Relaxed structures: Im-3m Na(110) on I4/mmm Y2BiO2(001)

12 cells of Na(110) on 10 of Y2BiO2(001), with [1-11] along [110]; the film is strained by +1.2% and −1.1% in the plane and −0.1% along its normal. The learned potential PET-MAD placed the film on the substrate, for up to three pairs of terminations. DFT then relaxed up to 6 Å on each side of the interface, with the rest of the substrate held and the rest of the film rigid, and the same atoms of each slab alone.

The interface (Bi20Na48O40Y40), relaxed in r2SCAN+rVV10:
148
Lattice="-7.7103 7.7103 0 -11.5655 -7.7103 0 0 0 35.84" pbc="T T F"
Y -9.641 -5.779 6.874
Y -13.496 -1.924 6.874
Y -9.641 -1.924 6.874
Y -5.786 -1.924 6.874
Y -13.496 1.931 6.874
Y -9.641 1.931 6.874
Y -5.786 1.931 6.874
Y -1.931 1.932 6.874
Y -9.641 5.787 6.874
Y -5.786 5.787 6.874
O -11.569 -5.779 7.843
O -13.495 -3.853 7.846
O -9.64 -3.853 7.846
O -5.785 -3.853 7.846
O -15.424 -1.924 7.843
O -11.569 -1.924 7.843
O -7.714 -1.924 7.843
O -3.859 -1.924 7.843
O -17.35 0.003 7.846
O -13.495 0.003 7.846
O -9.64 0.003 7.846
O -5.785 0.003 7.846
O -1.929 0.003 7.846
O -15.424 1.931 7.843
O -11.569 1.931 7.843
O -7.714 1.931 7.843
O -3.859 1.931 7.843
O -9.64 3.858 7.846
O -5.785 3.858 7.846
O -7.714 5.786 7.843
Y -11.57 -3.854 9.07
Y -7.715 -3.854 9.07
Y -15.426 0.001 9.07
Y -11.57 0.001 9.07
Y -7.715 0.001 9.07
Y -3.86 0.001 9.07
Y -0.005 0.001 9.07
Y -11.57 3.856 9.07
Y -7.715 3.856 9.07
Y -3.86 3.856 9.07
Bi -9.638 -5.783 11.132
Bi -13.493 -1.928 11.132
Bi -9.638 -1.928 11.132
Bi -5.783 -1.928 11.132
Bi -13.493 1.928 11.132
Bi -9.638 1.928 11.132
Bi -5.783 1.928 11.132
Bi -1.928 1.928 11.132
Bi -9.638 5.783 11.132
Bi -5.783 5.783 11.132
Y -7.713 -3.862 13.336
Y -11.573 -0.002 13.35
Y -7.729 0.005 13.3
Y -3.844 0.013 13.302
Y -11.559 3.853 13.316
Y -7.707 3.866 13.321
Y -11.54 -7.692 13.35
Y -15.412 -3.851 13.356
Y -11.577 -3.861 13.367
Y -15.417 0.006 13.37
O -9.641 -3.859 14.447
O -7.719 -1.921 14.377
O -3.841 -1.918 14.365
O -9.648 0.008 14.421
O -5.791 0.004 14.367
O -1.915 0.017 14.414
O -11.558 1.935 14.443
O -7.728 1.928 14.405
O -3.86 1.922 14.414
O -13.484 3.858 14.414
O -9.631 3.86 14.404
O -5.788 3.858 14.412
O -7.688 5.798 14.429
O -11.559 -5.781 14.46
O -13.498 -3.86 14.486
O -15.417 -1.924 14.469
O -11.58 -1.936 14.463
O -17.331 0.006 14.485
O -13.487 0.005 14.453
O -15.407 1.938 14.468
Y -9.623 -1.913 15.521
Y -5.772 -1.907 15.479
Y -13.474 1.948 15.549
Y -9.629 1.942 15.535
Y -5.803 1.907 15.498
Y -9.636 5.793 15.496
Y -9.63 -5.771 15.569
Y -13.499 -1.916 15.576
Y -1.949 1.91 15.563
Y -5.785 5.76 15.561
Bi -3.934 -0.184 17.745
Bi -4.24 3.601 17.744
Bi -7.643 -3.402 17.773
Bi -7.851 -0.206 17.823
Bi -11.533 -0.059 17.825
Bi -7.787 3.911 17.8
Bi -11.321 4.25 17.808
Bi -11.474 -7.472 17.905
Bi -14.962 0.082 17.89
Bi -11.536 -4.332 17.965
Na -13.312 2.526 19.345
Na -13.728 -2.558 19.366
Na -8.874 -5.633 19.501
Na -17.174 -1.772 19.51
Na -6.108 1.848 19.61
Na -2.613 1.801 19.618
Na -9.698 1.976 19.599
Na -9.814 -2.119 19.731
Na -5.733 -1.762 19.84
Na -9.415 5.95 19.756
Na -12.607 -0.096 20.78
Na -11.467 -6.141 20.851
Na -4.49 3.761 22.835
Na -11.977 -3.225 23.026
Na -7.683 -2.705 23.019
Na -8.558 3.221 23.045
Na -3.565 -2.073 23.104
Na -14.73 -0.73 23.22
Na -10.124 -0.04 23.21
Na -6.115 0.513 23.173
Na -12.826 2.476 23.21
Na -7.08 6.466 23.159
Na -9.225 -5.749 23.349
Na -2.125 1.145 23.358
Na -11.426 -6.167 26.064
Na -13.997 -3.597 26.064
Na -9.82 -2.954 26.064
Na -5.644 -2.312 26.064
Na -16.567 -1.027 26.064
Na -12.39 -0.384 26.064
Na -8.214 0.259 26.064
Na -4.037 0.901 26.064
Na -14.96 2.186 26.064
Na -10.784 2.829 26.064
Na -6.607 3.471 26.064
Na -9.178 6.041 26.064
Na -9.338 -5.841 29.015
Na -11.908 -3.271 29.015
Na -7.732 -2.629 29.015
Na -3.555 -1.986 29.015
Na -14.478 -0.701 29.015
Na -10.302 -0.059 29.015
Na -6.125 0.584 29.015
Na -1.949 1.226 29.015
Na -12.872 2.511 29.015
Na -8.696 3.154 29.015
Na -4.519 3.796 29.015
Na -7.089 6.367 29.015

The strained slab of Im-3m Na(110) alone (Na48), relaxed in r2SCAN+rVV10:
48
Lattice="-7.7103 7.7103 0 -11.5655 -7.7103 0 0 0 22.4" pbc="T T F"
Na -11.411 -6.191 6.819
Na -14.009 -3.609 6.819
Na -9.79 -2.965 6.811
Na -5.623 -2.308 6.828
Na -16.612 -1.018 6.768
Na -12.366 -0.437 6.776
Na -8.195 0.279 6.774
Na -4.059 0.888 6.784
Na -14.919 2.155 6.807
Na -10.725 2.793 6.82
Na -6.594 3.496 6.797
Na -9.148 6.037 6.775
Na -9.347 -5.837 9.716
Na -11.889 -3.29 9.712
Na -3.526 -2.008 9.696
Na -14.493 -0.666 9.734
Na -10.36 -0.047 9.707
Na -6.106 0.574 9.728
Na -1.976 1.228 9.708
Na -8.665 3.126 9.725
Na -7.142 6.365 9.741
Na -7.731 -2.627 9.759
Na -12.836 2.5 9.753
Na -4.497 3.782 9.765
Na -11.414 -6.169 12.681
Na -13.984 -3.599 12.681
Na -9.807 -2.956 12.681
Na -5.631 -2.314 12.681
Na -16.554 -1.029 12.681
Na -12.377 -0.386 12.681
Na -8.201 0.257 12.681
Na -4.024 0.899 12.681
Na -14.947 2.184 12.681
Na -10.771 2.827 12.681
Na -6.595 3.469 12.681
Na -9.165 6.039 12.681
Na -9.325 -5.843 15.632
Na -11.895 -3.273 15.632
Na -7.719 -2.631 15.632
Na -3.542 -1.988 15.632
Na -14.465 -0.703 15.632
Na -10.289 -0.061 15.632
Na -6.113 0.582 15.632
Na -1.936 1.224 15.632
Na -12.859 2.509 15.632
Na -8.683 3.152 15.632
Na -4.506 3.794 15.632
Na -7.076 6.365 15.632

The interface (Bi20Na48O40Y40), relaxed in r2SCAN+rVV10:
148
Lattice="-7.7103 7.7103 0 -11.5655 -7.7103 0 0 0 38.4" pbc="T T F"
Bi -11.573 -3.856 7.538
Bi -7.718 -3.856 7.538
Bi -15.428 -0.001 7.538
Bi -11.573 -0.001 7.538
Bi -7.718 -0.001 7.538
Bi -3.863 -0.001 7.538
Bi -0.008 -0.001 7.538
Bi -11.573 3.854 7.538
Bi -7.718 3.854 7.538
Bi -3.863 3.854 7.538
Y -9.648 -5.783 10.002
Y -13.503 -1.927 10.002
Y -9.648 -1.927 10.002
Y -5.793 -1.927 10.002
Y -13.503 1.928 10.002
Y -9.648 1.928 10.002
Y -5.793 1.928 10.002
Y -1.938 1.928 10.002
Y -9.648 5.783 10.002
Y -5.793 5.783 10.002
O -11.574 -5.781 11.121
O -13.502 -3.854 11.121
O -9.646 -3.854 11.121
O -5.791 -3.854 11.121
O -15.429 -1.926 11.121
O -11.574 -1.926 11.121
O -7.719 -1.926 11.121
O -3.864 -1.926 11.121
O -17.357 0.001 11.121
O -13.502 0.001 11.121
O -9.646 0.001 11.121
O -5.791 0.001 11.121
O -1.936 0.001 11.121
O -15.429 1.929 11.121
O -11.574 1.929 11.121
O -7.719 1.929 11.121
O -3.864 1.929 11.121
O -9.646 3.856 11.121
O -5.791 3.856 11.121
O -7.719 5.784 11.121
Y -11.576 -3.853 12.209
Y -7.721 -3.853 12.209
Y -15.431 0.002 12.209
Y -11.576 0.002 12.209
Y -7.721 0.002 12.209
Y -3.866 0.002 12.209
Y -0.011 0.002 12.209
Y -11.576 3.858 12.209
Y -7.721 3.858 12.209
Y -3.866 3.858 12.209
Bi -9.638 -5.783 14.418
Bi -13.493 -1.928 14.418
Bi -9.638 -1.928 14.418
Bi -5.783 -1.928 14.418
Bi -13.493 1.928 14.418
Bi -9.638 1.928 14.418
Bi -5.783 1.928 14.418
Bi -1.928 1.928 14.418
Bi -9.638 5.783 14.418
Bi -5.783 5.783 14.418
Y -15.416 -3.851 16.545
Y -7.715 3.857 16.546
Y -11.566 -7.705 16.563
Y -11.558 -3.85 16.565
Y -7.71 -3.852 16.58
Y -15.421 0.008 16.572
Y -11.565 0.003 16.576
Y -7.709 -0.002 16.573
Y -3.855 0.001 16.564
Y -11.572 3.857 16.566
O -11.57 -5.779 17.732
O -13.492 -3.853 17.718
O -9.637 -3.852 17.745
O -5.783 -3.851 17.745
O -15.418 -1.927 17.723
O -11.56 -1.925 17.738
O -7.703 -1.924 17.749
O -3.85 -1.925 17.733
O -17.351 0.003 17.74
O -13.495 0.003 17.745
O -9.636 0.004 17.745
O -5.779 0.004 17.741
O -1.927 0.004 17.735
O -15.428 1.931 17.748
O -11.571 1.932 17.739
O -7.713 1.933 17.724
O -3.856 1.934 17.719
O -9.639 3.86 17.718
O -5.782 3.859 17.702
O -7.709 5.783 17.719
Y -13.491 -1.935 18.745
Y -9.64 1.942 18.746
Y -5.785 1.946 18.734
Y -1.938 1.937 18.743
Y -9.626 5.781 18.743
Y -5.779 5.772 18.733
Y -9.654 -5.783 18.763
Y -9.629 -1.924 18.764
Y -5.765 -1.921 18.764
Y -13.502 1.931 18.763
Na -15.303 -3.693 21.822
Na -7.859 3.716 21.823
Na -11.226 -3.145 21.93
Na -11.926 3.15 21.933
Na -8.296 -5.423 22.114
Na -7.146 -2.277 22.111
Na -17.706 -0.819 22.14
Na -13.552 -0.265 22.087
Na -9.608 0.273 22.089
Na -5.478 0.847 22.15
Na -12.558 -6.28 22.169
Na -2.924 -1.412 22.155
Na -13.203 -3.225 24.988
Na -9.959 3.233 24.989
Na -5.801 3.862 24.972
Na -10.565 -5.794 25.096
Na -9.082 -2.582 25.061
Na -4.888 -1.907 25.097
Na -15.708 -0.637 25.102
Na -11.582 0.004 25.121
Na -7.458 0.645 25.109
Na -3.239 1.294 25.075
Na -14.078 2.591 25.064
Na -8.368 6.428 25.067
Na -12.706 -6.107 28.012
Na -8.529 -5.465 28.012
Na -15.276 -3.537 28.012
Na -11.099 -2.895 28.012
Na -6.923 -2.252 28.012
Na -2.747 -1.61 28.012
Na -17.846 -0.967 28.012
Na -13.669 -0.324 28.012
Na -9.493 0.318 28.012
Na -5.317 0.961 28.012
Na -12.063 2.888 28.012
Na -7.887 3.531 28.012
Na -10.617 -5.782 30.963
Na -13.187 -3.212 30.963
Na -9.011 -2.569 30.963
Na -4.835 -1.927 30.963
Na -15.758 -0.642 30.963
Na -11.581 0.001 30.963
Na -7.405 0.643 30.963
Na -3.228 1.286 30.963
Na -14.151 2.571 30.963
Na -9.975 3.213 30.963
Na -5.798 3.856 30.963
Na -8.368 6.426 30.963
